Relaxed structures from a DFT study of interstitial O in amorphous In-Zn oxide (In:Zn = 2:1)

They can include metastable forms and reference structures, such as a clean host or a free molecule. Learned potentials proposed many of the starting structures, and made any amorphous part.

A periodic cell (In48O97Zn24), relaxed in r2SCAN:
169
Lattice="13.0018 0 0 0 13.0018 0 0 0 13.0018" pbc="T T T"
O 3.919 4.041 0.136
O 6.771 5.272 0.101
O 6.811 12.963 0.127
In 8.809 4.797 0.265
O 4.61 7.454 0.335
Zn 12.596 3.894 0.742
Zn 2.61 2.791 0.761
O 7.716 2.917 0.975
O 2.207 6.265 1.013
In 5.658 3.458 1.185
Zn 0.299 6.709 1.248
Zn 6.005 6.515 1.344
In 2.877 8.334 1.438
O 9.823 12.131 1.366
O 4.29 1.667 1.454
O 12.119 10.366 1.609
O 11.055 3.073 1.675
Zn 10.054 10.204 1.653
O 2.029 11.363 1.734
O 0.044 0.656 1.784
In 10.843 1.035 1.84
O 4.739 9.549 1.947
In 7.799 12.476 1.945
Zn 4.709 11.443 2.034
O 9.364 5.159 2.231
O 12.824 5.169 2.189
Zn 0.144 11.828 2.335
O 5 5.107 2.52
O 2.97 12.212 2.52
O 7.044 7.543 2.56
O 0.949 8.11 2.552
O 2.266 3.272 2.7
In 2.896 5.3 2.726
O 10.271 8.588 2.672
O 8.819 1.152 2.789
In 8.426 3.279 3.021
O 5.994 12.426 3.076
O 3.535 7.39 3.212
In 12.231 9.06 3.24
O 6.36 2.993 3.315
In 11.213 4.521 3.301
In 3.29 1.604 3.367
In 8.936 6.979 3.405
Zn 0.184 1.625 3.503
In 5.388 8.334 3.58
O 8.512 11.3 3.705
O 11.383 0.774 4.001
O 0.285 10.878 4.04
Zn 6.103 1.291 4.102
In 5.893 4.806 4.418
O 7.898 5.128 4.406
In 9.441 0.01 4.509
O 1.666 0.752 4.485
O 9.864 3.261 4.543
O 12.682 3.276 4.5
In 1.901 7.91 4.51
In 2.281 11.662 4.531
O 2.963 9.734 4.558
O 10.573 6.028 4.693
O 2.363 5.71 4.8
O 4.447 1.625 5.025
In 6.527 11.506 5.025
O 8.713 8.26 5.05
O 12.81 8.341 5.132
O 5.577 6.87 5.178
O 7.367 0.515 5.294
O 5.853 9.476 5.311
Zn 9.268 10.044 5.251
In 0.944 4.478 5.603
O 4.392 11.868 5.688
In 11.293 2.275 5.802
O 10.897 11 5.889
In 9.216 4.722 6.017
Zn 11.439 7.152 5.997
In 12.89 10.342 6.086
O 5.105 4.447 6.306
In 7.144 7.853 6.285
O 9.828 0.896 6.356
In 4.003 9.867 6.375
O 8.014 11.038 6.397
In 3.999 6.227 6.473
O 2.806 7.975 6.527
O 1.449 11.727 6.524
In 1.39 0.833 6.65
O 1.728 2.929 6.64
Zn 4.433 0.585 6.664
O 0.036 5.969 6.772
O 10.903 3.929 7.083
O 7.993 6.052 7.16
O 12.379 0.998 7.29
In 7.892 1.085 7.252
O 8.023 3.216 7.484
In 10.827 12.389 7.461
O 10.594 7.591 7.647
O 0.255 9.202 7.771
O 5.958 0.453 7.938
In 1.228 7.365 7.877
In 6.4 4.736 7.967
O 2.675 5.507 8.037
O 2.987 1.029 8.053
O 7.733 8.731 8.115
O 5.282 6.9 8.246
O 4.638 10.18 8.328
Zn 8.021 10.79 8.258
In 2.733 3.364 8.401
O 8.961 12.559 8.448
In 12.048 5.062 8.451
O 4.898 3.487 8.931
In 8.899 6.961 8.933
In 11.598 8.853 9.016
O 11.529 11.134 8.951
Zn 12.502 1.921 9.099
Zn 5.435 11.84 9.071
O 0.416 3.64 9.206
In 9.031 3.575 9.5
O 2.416 8.097 9.498
In 6.119 8.763 9.45
In 5.754 1.756 9.639
O 10.287 5.305 9.58
O 12.764 6.806 9.593
O 7.556 5.074 9.691
In 3.712 6.452 9.657
O 10.666 2.099 9.764
Zn 3.281 9.822 9.754
Zn 9.462 0.588 9.948
O 6.925 10.856 9.897
O 7.798 1.822 9.952
In 0.203 11.454 10.097
O 0.472 0.598 10.223
In 2.631 0.603 10.151
O 10.165 8.08 10.343
O 2.308 11.371 10.3
O 4.713 0.095 10.436
O 2.737 2.773 10.439
O 7.427 7.636 10.698
O 12.911 9.41 10.663
O 4.645 8.978 10.887
O 4.838 5.523 11.036
Zn 1.054 4.034 11.091
O 2.111 5.783 11.143
Zn 4.325 3.642 11.223
Zn 6.707 5.897 11.247
In 1.134 7.656 11.154
In 11.194 6.3 11.307
O 8.889 12.861 11.588
Zn 11.028 2.724 11.681
Zn 7.456 11.533 11.678
O 9.182 3.379 11.758
O 5.7 2.252 11.85
O 12.058 4.42 11.867
In 8.877 8.543 11.977
In 7.817 1.738 12.198
O 0.177 11.654 12.281
O 2.556 0.393 12.352
In 2.367 11.225 12.538
Zn 10.409 12.107 12.483
In 0.399 0.788 12.604
O 11.278 0.973 12.605
Zn 3.546 5.908 12.603
O 9.557 6.623 12.586
O 12.549 7.446 12.618
O 10.301 10.073 12.565
In 4.743 0.461 12.685
O 1.875 9.155 12.738
In 12.399 9.619 12.702
O 0.957 2.828 12.801
In 5.404 9.342 12.809
O 7.415 9.892 12.765
O 4.455 11.34 12.995

A periodic cell (In48O97Zn24), relaxed in HSE06:
169
Lattice="13.0018 0 0 0 13.0018 0 0 0 13.0018" pbc="T T T"
O 4.448 11.347 0.001
O 3.937 4.038 0.149
O 6.782 5.294 0.082
O 6.802 12.967 0.137
In 8.796 4.815 0.259
O 4.617 7.465 0.334
Zn 12.571 3.886 0.737
Zn 2.599 2.824 0.779
O 7.674 2.928 0.973
O 2.231 6.26 1.047
In 5.643 3.457 1.222
Zn 6.019 6.52 1.333
Zn 0.32 6.714 1.253
In 2.89 8.325 1.442
O 9.815 12.129 1.377
O 4.282 1.662 1.473
Zn 10.072 10.193 1.644
O 12.13 10.336 1.588
O 11.048 3.057 1.695
O 2.04 11.376 1.73
O 0.029 0.643 1.789
In 10.844 1.028 1.837
O 4.745 9.545 1.947
In 7.798 12.494 1.946
Zn 4.699 11.442 2.046
O 9.353 5.152 2.223
O 12.773 5.18 2.162
Zn 0.151 11.803 2.31
O 5.019 5.116 2.538
O 2.946 12.18 2.538
O 7.057 7.535 2.566
O 0.971 8.109 2.562
O 2.303 3.305 2.714
O 10.294 8.591 2.694
O 8.812 1.168 2.769
In 2.929 5.321 2.754
In 8.433 3.288 3.004
O 6.005 12.421 3.074
O 3.552 7.413 3.23
In 12.255 9.057 3.235
O 6.383 3.017 3.338
In 11.208 4.516 3.3
In 3.273 1.622 3.378
In 8.952 6.986 3.409
Zn 0.149 1.592 3.532
In 5.414 8.331 3.571
O 8.517 11.336 3.712
O 11.353 0.783 3.996
O 0.268 10.877 4.036
Zn 6.098 1.304 4.102
In 5.926 4.837 4.423
O 7.917 5.162 4.414
In 9.415 0.051 4.497
O 1.665 0.761 4.491
O 9.851 3.272 4.54
O 12.675 3.279 4.521
In 1.913 7.906 4.521
In 2.252 11.668 4.549
O 2.913 9.746 4.613
O 10.581 6.026 4.687
O 2.348 5.713 4.796
O 4.439 1.612 5.013
O 8.713 8.273 5.04
In 6.524 11.518 5.019
O 12.826 8.336 5.121
O 5.589 6.888 5.193
Zn 9.261 10.068 5.247
O 7.363 0.527 5.293
O 5.854 9.487 5.278
In 0.952 4.473 5.609
O 4.395 11.861 5.691
In 11.27 2.293 5.809
O 10.911 10.972 5.928
In 9.228 4.743 6.009
Zn 11.464 7.144 5.997
In 12.892 10.325 6.085
O 9.831 0.89 6.345
O 5.135 4.473 6.297
In 7.166 7.847 6.273
In 4.028 9.86 6.361
O 7.994 11.048 6.389
In 4.03 6.237 6.501
O 2.822 7.954 6.532
O 1.398 11.755 6.512
O 1.734 2.935 6.65
Zn 4.434 0.579 6.664
In 1.371 0.848 6.656
O 0.053 5.953 6.788
O 10.899 3.953 7.07
In 7.897 1.08 7.243
O 8.002 6.047 7.166
O 12.365 1.019 7.284
O 8.03 3.195 7.5
In 10.84 12.39 7.452
O 10.606 7.589 7.649
O 0.259 9.17 7.754
O 5.97 0.452 7.937
In 1.242 7.352 7.876
O 2.969 1.018 8.047
In 6.417 4.707 7.962
O 2.694 5.49 8.04
O 7.72 8.724 8.095
Zn 8.023 10.797 8.246
O 5.271 6.892 8.269
O 4.632 10.169 8.313
In 2.756 3.352 8.395
O 8.981 12.571 8.434
In 12.04 5.062 8.456
O 4.908 3.455 8.903
In 8.913 6.968 8.92
O 11.566 11.138 8.933
In 11.617 8.846 9.009
Zn 12.488 1.918 9.11
Zn 5.426 11.832 9.069
O 0.388 3.643 9.211
In 6.126 8.758 9.441
In 9.023 3.575 9.517
O 2.416 8.076 9.504
In 5.752 1.739 9.636
O 10.28 5.307 9.58
O 12.765 6.8 9.597
O 7.547 5.048 9.681
In 3.703 6.434 9.659
Zn 3.284 9.808 9.744
O 10.646 2.105 9.771
O 6.928 10.857 9.877
Zn 9.427 0.596 9.952
O 7.781 1.832 9.982
In 0.209 11.456 10.105
O 0.476 0.592 10.225
In 2.625 0.6 10.15
O 10.179 8.084 10.332
O 2.305 11.361 10.302
O 4.696 0.093 10.424
O 2.737 2.772 10.42
O 7.453 7.623 10.651
O 12.917 9.411 10.66
O 4.673 9 10.879
O 4.825 5.509 11.028
Zn 1.042 4.036 11.085
Zn 4.321 3.629 11.233
O 2.107 5.793 11.161
Zn 6.696 5.896 11.22
In 1.133 7.658 11.153
In 11.2 6.3 11.302
O 8.871 12.87 11.599
Zn 11.007 2.718 11.685
Zn 7.452 11.526 11.672
O 5.676 2.225 11.838
O 9.166 3.377 11.782
O 12.044 4.42 11.866
In 8.878 8.531 11.949
In 7.787 1.748 12.206
O 2.554 0.381 12.343
O 0.189 11.645 12.28
In 2.369 11.216 12.533
Zn 10.386 12.113 12.495
In 0.404 0.779 12.614
O 11.291 0.966 12.611
Zn 3.552 5.905 12.611
O 9.565 6.625 12.569
O 12.559 7.452 12.611
O 10.291 10.065 12.562
In 4.73 0.462 12.69
O 1.911 9.146 12.737
In 12.383 9.614 12.679
O 7.402 9.859 12.722
O 0.95 2.817 12.807
In 5.389 9.352 12.806

A periodic cell (In48O97Zn24, charge -1, net moment 1 μB), relaxed in r2SCAN:
169
Lattice="13.0018 0 0 0 13.0018 0 0 0 13.0018" pbc="T T T"
O 4.441 11.361 0.004
O 3.912 4.105 0.147
O 6.767 5.299 0.101
O 6.816 12.975 0.099
In 8.796 4.804 0.264
O 4.6 7.515 0.367
Zn 2.63 2.827 0.791
Zn 12.601 3.871 0.758
O 7.709 2.936 0.964
O 2.212 6.32 1.02
In 5.651 3.48 1.189
Zn 0.301 6.708 1.244
Zn 5.997 6.547 1.338
O 9.801 12.106 1.342
O 4.317 1.723 1.404
In 2.838 8.454 1.463
Zn 10.055 10.191 1.637
O 12.105 10.34 1.58
O 2.027 10.768 1.588
O 11.093 3.016 1.704
O 0.071 0.546 1.792
In 10.863 0.971 1.844
In 7.777 12.446 1.928
O 4.797 9.612 1.985
Zn 4.502 11.49 2.11
O 9.379 5.136 2.226
O 12.816 5.166 2.183
Zn 0.369 11.689 2.211
O 5.024 5.139 2.524
O 7.062 7.553 2.554
O 0.917 8.095 2.566
O 2.328 3.296 2.725
In 2.921 5.338 2.71
O 10.26 8.584 2.674
O 8.814 1.137 2.753
O 3.043 12.508 2.765
In 8.431 3.257 3.009
O 6.003 12.421 3.064
O 3.528 7.444 3.204
In 12.217 9.078 3.246
O 6.369 2.992 3.313
In 11.219 4.495 3.304
In 3.264 1.544 3.364
In 8.938 6.969 3.409
Zn 0.146 1.528 3.531
In 5.403 8.348 3.574
O 8.521 11.296 3.705
O 11.347 0.766 4.011
O 0.278 10.884 4.023
Zn 6.065 1.268 4.062
In 5.898 4.791 4.42
O 7.901 5.135 4.402
In 9.397 0.032 4.503
O 12.672 3.261 4.496
In 1.899 7.931 4.512
In 2.263 11.715 4.524
O 1.596 0.825 4.597
O 9.849 3.248 4.55
O 2.932 9.77 4.593
O 10.575 6.014 4.69
O 2.378 5.723 4.791
O 4.447 1.67 5.028
In 6.514 11.515 5.016
O 8.713 8.257 5.055
O 12.806 8.342 5.134
O 5.58 6.867 5.165
Zn 9.265 10.048 5.233
O 7.354 0.541 5.286
O 5.849 9.475 5.323
In 0.968 4.459 5.56
O 4.439 11.884 5.743
In 11.291 2.27 5.808
O 10.906 10.965 5.906
In 9.211 4.72 6.014
Zn 11.45 7.139 5.988
In 12.911 10.344 6.076
O 5.109 4.454 6.31
In 7.135 7.859 6.283
O 9.818 0.896 6.356
In 3.994 9.894 6.382
O 8.018 11.056 6.382
In 4.002 6.234 6.461
O 2.81 7.976 6.527
O 1.46 11.724 6.54
Zn 4.441 0.629 6.654
In 1.375 0.839 6.701
O 1.678 2.95 6.698
O 0.047 5.948 6.752
O 10.889 3.921 7.09
In 7.881 1.095 7.247
O 7.991 6.056 7.158
O 12.354 0.991 7.311
In 10.812 12.375 7.448
O 8.017 3.224 7.487
O 10.597 7.572 7.638
O 0.258 9.195 7.765
In 1.229 7.356 7.862
O 5.954 0.48 7.95
In 6.397 4.747 7.971
O 2.679 5.51 8.032
O 2.993 1.048 8.07
O 7.73 8.739 8.113
O 5.29 6.9 8.241
Zn 8.012 10.797 8.241
O 4.642 10.18 8.337
In 2.721 3.375 8.426
In 12.057 5.051 8.437
O 8.951 12.565 8.442
O 4.89 3.513 8.945
In 8.9 6.961 8.926
O 11.512 11.129 8.949
In 11.594 8.848 8.998
Zn 12.495 1.918 9.112
Zn 5.426 11.854 9.064
O 0.406 3.636 9.236
In 9.033 3.576 9.501
O 2.425 8.085 9.485
In 6.121 8.782 9.46
O 10.295 5.299 9.575
In 3.716 6.443 9.645
O 12.769 6.791 9.573
In 5.743 1.776 9.651
O 7.561 5.08 9.695
O 10.662 2.101 9.775
Zn 3.285 9.806 9.758
Zn 9.457 0.591 9.938
O 6.928 10.875 9.884
O 7.795 1.83 9.954
In 0.193 11.445 10.082
O 0.473 0.591 10.216
In 2.63 0.6 10.16
O 10.167 8.068 10.332
O 2.301 11.363 10.27
O 4.71 0.1 10.441
O 2.741 2.773 10.462
O 12.899 9.396 10.637
O 7.434 7.643 10.685
O 4.665 9.021 10.909
O 4.84 5.557 11.049
Zn 1.057 4.023 11.116
O 2.117 5.764 11.137
In 1.128 7.629 11.133
Zn 4.316 3.673 11.248
Zn 6.712 5.912 11.246
In 11.189 6.282 11.305
O 8.904 12.868 11.582
Zn 11.026 2.71 11.696
Zn 7.461 11.55 11.664
O 5.696 2.273 11.835
O 9.186 3.383 11.761
O 12.056 4.405 11.884
In 8.879 8.547 11.965
In 7.812 1.744 12.197
O 0.163 11.636 12.258
O 2.54 0.353 12.353
O 10.305 10.064 12.538
In 2.371 11.178 12.492
Zn 10.42 12.093 12.468
In 0.412 0.771 12.619
O 11.295 0.96 12.611
Zn 3.545 5.976 12.612
O 9.549 6.623 12.577
O 12.534 7.421 12.603
O 1.875 9.076 12.627
In 4.737 0.468 12.699
In 12.4 9.594 12.678
O 0.974 2.814 12.826
O 7.432 9.909 12.756
In 5.41 9.397 12.852

A periodic cell (In48O97Zn24, charge -1, net moment 1 μB), relaxed in HSE06:
169
Lattice="13.0018 0 0 0 13.0018 0 0 0 13.0018" pbc="T T T"
O 4.427 11.365 0.011
O 6.778 5.319 0.082
O 6.81 12.974 0.108
O 3.932 4.09 0.155
In 8.784 4.82 0.258
O 4.608 7.516 0.361
Zn 2.627 2.834 0.8
Zn 12.585 3.865 0.751
O 7.669 2.945 0.961
O 2.233 6.295 1.056
In 5.635 3.467 1.227
Zn 0.321 6.71 1.247
Zn 6.006 6.543 1.332
O 4.322 1.707 1.408
O 9.796 12.112 1.355
In 2.858 8.415 1.46
Zn 10.069 10.186 1.634
O 12.114 10.315 1.561
O 2 10.782 1.575
O 11.089 3.01 1.72
O 0.057 0.553 1.791
In 10.863 0.976 1.839
In 7.777 12.473 1.934
O 4.779 9.606 1.982
Zn 4.502 11.493 2.13
O 9.364 5.13 2.219
O 12.773 5.176 2.16
Zn 0.333 11.697 2.211
O 5.031 5.136 2.541
O 7.066 7.545 2.562
O 0.944 8.097 2.569
O 8.811 1.157 2.736
O 2.358 3.291 2.731
In 2.938 5.329 2.742
O 10.282 8.587 2.693
O 3.033 12.496 2.797
In 8.437 3.268 2.994
O 6.017 12.419 3.069
O 3.545 7.451 3.223
In 12.241 9.069 3.234
O 6.394 3.016 3.338
In 11.213 4.498 3.302
In 3.252 1.52 3.368
In 8.949 6.979 3.413
Zn 0.125 1.533 3.546
In 5.419 8.347 3.565
O 8.532 11.332 3.708
O 11.326 0.783 3.998
O 0.251 10.881 4.017
Zn 6.063 1.288 4.079
In 5.928 4.824 4.423
O 7.917 5.174 4.412
In 9.383 0.07 4.489
O 9.836 3.263 4.546
O 12.661 3.282 4.519
In 1.913 7.923 4.518
In 2.223 11.718 4.529
O 1.578 0.835 4.605
O 2.88 9.782 4.647
O 10.581 6.018 4.683
O 2.358 5.718 4.786
O 4.433 1.658 5.02
O 8.714 8.272 5.044
In 6.516 11.527 5.016
O 12.823 8.337 5.119
O 5.591 6.885 5.18
Zn 9.264 10.073 5.227
O 7.359 0.552 5.287
O 5.852 9.483 5.288
In 0.97 4.459 5.584
In 11.27 2.291 5.811
O 4.466 11.873 5.76
O 10.921 10.946 5.938
In 9.222 4.743 6.007
Zn 11.472 7.136 5.989
In 12.912 10.325 6.074
O 9.825 0.891 6.342
O 5.139 4.479 6.301
In 7.157 7.856 6.269
In 4.02 9.889 6.365
O 8.004 11.061 6.375
In 4.031 6.242 6.488
O 2.823 7.953 6.527
O 1.413 11.745 6.523
Zn 4.444 0.622 6.654
In 1.357 0.851 6.699
O 1.684 2.956 6.71
O 0.058 5.942 6.774
O 10.888 3.948 7.075
In 7.892 1.093 7.237
O 8 6.053 7.164
O 12.343 1.012 7.304
In 10.829 12.379 7.438
O 8.027 3.207 7.503
O 10.607 7.574 7.641
O 0.259 9.163 7.747
O 5.972 0.48 7.949
In 1.244 7.345 7.864
In 6.413 4.724 7.967
O 2.696 5.493 8.035
O 2.974 1.034 8.061
O 7.716 8.732 8.093
Zn 8.019 10.802 8.23
O 5.279 6.888 8.265
O 4.637 10.164 8.322
In 2.751 3.361 8.415
In 12.047 5.055 8.447
O 8.975 12.578 8.426
O 4.904 3.478 8.915
In 8.911 6.968 8.915
O 11.547 11.131 8.929
In 11.613 8.839 8.994
Zn 12.482 1.919 9.118
Zn 5.421 11.845 9.056
O 0.377 3.642 9.241
In 9.024 3.578 9.518
O 2.425 8.065 9.49
In 6.128 8.778 9.451
In 5.744 1.755 9.646
O 10.287 5.303 9.578
In 3.706 6.425 9.649
O 12.769 6.789 9.582
O 7.552 5.057 9.685
Zn 3.289 9.792 9.745
O 10.644 2.11 9.78
Zn 9.427 0.601 9.941
O 6.933 10.874 9.864
O 7.783 1.84 9.98
In 0.198 11.449 10.086
O 0.477 0.586 10.213
In 2.624 0.598 10.155
O 10.178 8.074 10.323
O 2.296 11.351 10.268
O 4.693 0.095 10.425
O 2.743 2.771 10.438
O 7.456 7.631 10.642
O 12.904 9.399 10.636
O 4.69 9.04 10.9
O 4.827 5.538 11.038
Zn 1.045 4.029 11.106
In 1.13 7.638 11.137
O 2.112 5.777 11.156
Zn 6.699 5.912 11.22
Zn 4.317 3.654 11.255
In 11.195 6.285 11.302
O 8.888 12.874 11.588
Zn 11.008 2.711 11.697
Zn 7.459 11.538 11.66
O 5.676 2.24 11.816
O 9.17 3.381 11.785
O 12.044 4.409 11.885
In 8.876 8.533 11.941
In 7.784 1.752 12.202
O 2.535 0.341 12.339
O 0.17 11.63 12.252
O 10.287 10.056 12.54
In 2.37 11.17 12.476
Zn 10.396 12.102 12.481
In 0.414 0.764 12.622
O 11.305 0.959 12.615
Zn 3.549 5.959 12.62
O 9.556 6.625 12.563
O 12.544 7.431 12.599
O 1.914 9.068 12.633
In 4.729 0.462 12.697
In 12.374 9.593 12.656
O 7.412 9.874 12.716
O 0.97 2.803 12.825
In 5.391 9.404 12.848

A periodic cell (In48O97Zn24, charge -2), relaxed in r2SCAN:
169
Lattice="13.0018 0 0 0 13.0018 0 0 0 13.0018" pbc="T T T"
O 6.753 5.334 0.088
O 6.813 12.993 0.08
O 3.893 4.169 0.151
In 8.777 4.818 0.257
O 4.556 7.591 0.402
Zn 2.634 2.865 0.816
Zn 12.587 3.83 0.755
O 7.694 2.964 0.949
O 2.172 6.347 0.986
In 5.637 3.514 1.177
Zn 0.245 6.685 1.218
Zn 5.974 6.588 1.32
O 9.765 12.079 1.321
O 4.305 1.785 1.388
In 2.711 8.496 1.399
O 2.237 10.595 1.533
Zn 10.098 10.183 1.591
O 12.164 10.346 1.553
O 11.096 2.958 1.707
O 0.084 0.443 1.803
In 10.87 0.904 1.84
In 7.725 12.415 1.925
O 5.111 9.761 2.018
Zn 4.254 11.45 2.104
Zn 0.631 11.57 2.141
O 9.388 5.119 2.213
O 12.792 5.139 2.16
O 5.029 5.183 2.515
O 7.086 7.526 2.544
O 0.853 8.035 2.576
O 8.799 1.125 2.717
O 2.353 3.386 2.749
In 2.938 5.423 2.68
O 10.269 8.597 2.662
O 3.051 12.68 2.87
In 8.427 3.24 2.989
O 3.521 7.553 3.141
O 5.967 12.484 3.07
In 12.217 9.119 3.244
O 6.362 3.016 3.297
In 11.213 4.464 3.294
In 3.263 1.65 3.435
In 8.951 6.969 3.401
Zn 0.122 1.416 3.543
In 5.434 8.395 3.542
O 8.488 11.31 3.706
O 11.316 0.747 4.013
Zn 6.034 1.276 4.029
O 0.33 10.902 4.012
In 5.906 4.813 4.403
O 7.909 5.145 4.395
In 9.347 0.06 4.496
O 9.834 3.237 4.543
O 12.667 3.244 4.477
In 1.908 7.992 4.485
O 2.931 9.834 4.614
In 2.298 11.801 4.574
O 1.574 0.905 4.671
O 10.578 6.008 4.673
O 2.396 5.771 4.763
O 8.707 8.27 5.04
In 6.487 11.542 4.98
O 4.478 1.764 5.08
O 5.573 6.894 5.127
O 12.807 8.37 5.131
Zn 9.249 10.068 5.215
O 7.335 0.584 5.284
O 5.847 9.497 5.333
In 0.994 4.46 5.484
In 11.29 2.271 5.798
O 4.434 11.924 5.781
O 10.908 10.959 5.895
In 9.207 4.724 6.003
Zn 11.465 7.142 5.959
In 12.927 10.371 6.058
O 9.807 0.907 6.349
O 5.122 4.486 6.296
In 7.125 7.876 6.268
In 4.004 6.255 6.435
In 4.003 9.915 6.392
O 8.006 11.095 6.358
O 2.816 7.996 6.501
O 1.444 11.766 6.57
Zn 4.446 0.683 6.666
O 1.663 2.997 6.708
O 0.056 5.938 6.706
In 1.355 0.881 6.751
O 10.879 3.921 7.075
O 7.989 6.071 7.144
In 7.869 1.112 7.242
O 12.328 1.01 7.319
In 10.799 12.379 7.426
O 8.015 3.24 7.488
O 10.592 7.582 7.602
O 0.263 9.206 7.741
In 1.228 7.363 7.816
O 5.95 0.511 7.966
In 6.396 4.766 7.963
O 2.683 5.527 8.007
O 2.99 1.09 8.09
O 7.727 8.761 8.095
O 5.3 6.912 8.219
Zn 7.993 10.819 8.212
O 4.644 10.192 8.348
In 2.705 3.401 8.44
In 12.074 5.038 8.4
O 8.943 12.579 8.43
O 4.881 3.549 8.947
In 8.901 6.971 8.902
O 11.509 11.144 8.925
In 11.582 8.862 8.955
Zn 12.485 1.914 9.13
Zn 5.411 11.878 9.069
O 0.405 3.63 9.239
O 2.434 8.082 9.441
In 9.032 3.582 9.5
O 10.304 5.295 9.544
O 12.77 6.779 9.513
In 6.13 8.809 9.463
In 3.724 6.449 9.617
In 5.728 1.809 9.663
O 7.562 5.087 9.688
O 10.654 2.104 9.779
Zn 3.294 9.79 9.782
Zn 9.446 0.596 9.927
O 6.929 10.901 9.866
O 7.786 1.843 9.959
In 0.203 11.433 10.059
O 0.476 0.583 10.201
In 2.628 0.602 10.177
O 2.31 11.361 10.25
O 10.173 8.056 10.301
O 4.71 0.127 10.446
O 2.741 2.784 10.475
O 12.863 9.39 10.585
O 7.452 7.652 10.654
O 4.692 9.03 10.928
Zn 1.057 4.007 11.127
O 4.838 5.599 11.051
O 2.119 5.743 11.102
In 1.099 7.593 11.06
Zn 6.715 5.936 11.23
Zn 4.301 3.71 11.264
In 11.175 6.257 11.281
Zn 7.459 11.573 11.646
O 8.913 12.881 11.578
Zn 11.02 2.684 11.709
O 5.684 2.307 11.838
O 9.19 3.39 11.761
O 12.056 4.381 11.877
In 8.902 8.557 11.935
In 7.803 1.754 12.197
O 0.189 11.617 12.234
O 2.537 0.328 12.356
O 1.819 9.01 12.472
O 10.349 10.054 12.509
In 2.383 11.121 12.481
Zn 10.422 12.074 12.45
O 11.313 0.932 12.607
Zn 3.531 6.038 12.593
O 9.538 6.621 12.552
O 12.507 7.387 12.563
In 4.725 0.482 12.725
In 0.43 0.737 12.652
In 12.453 9.572 12.654
O 7.472 9.923 12.711
O 0.981 2.792 12.846
In 5.442 9.447 12.894
O 4.454 11.376 12.954
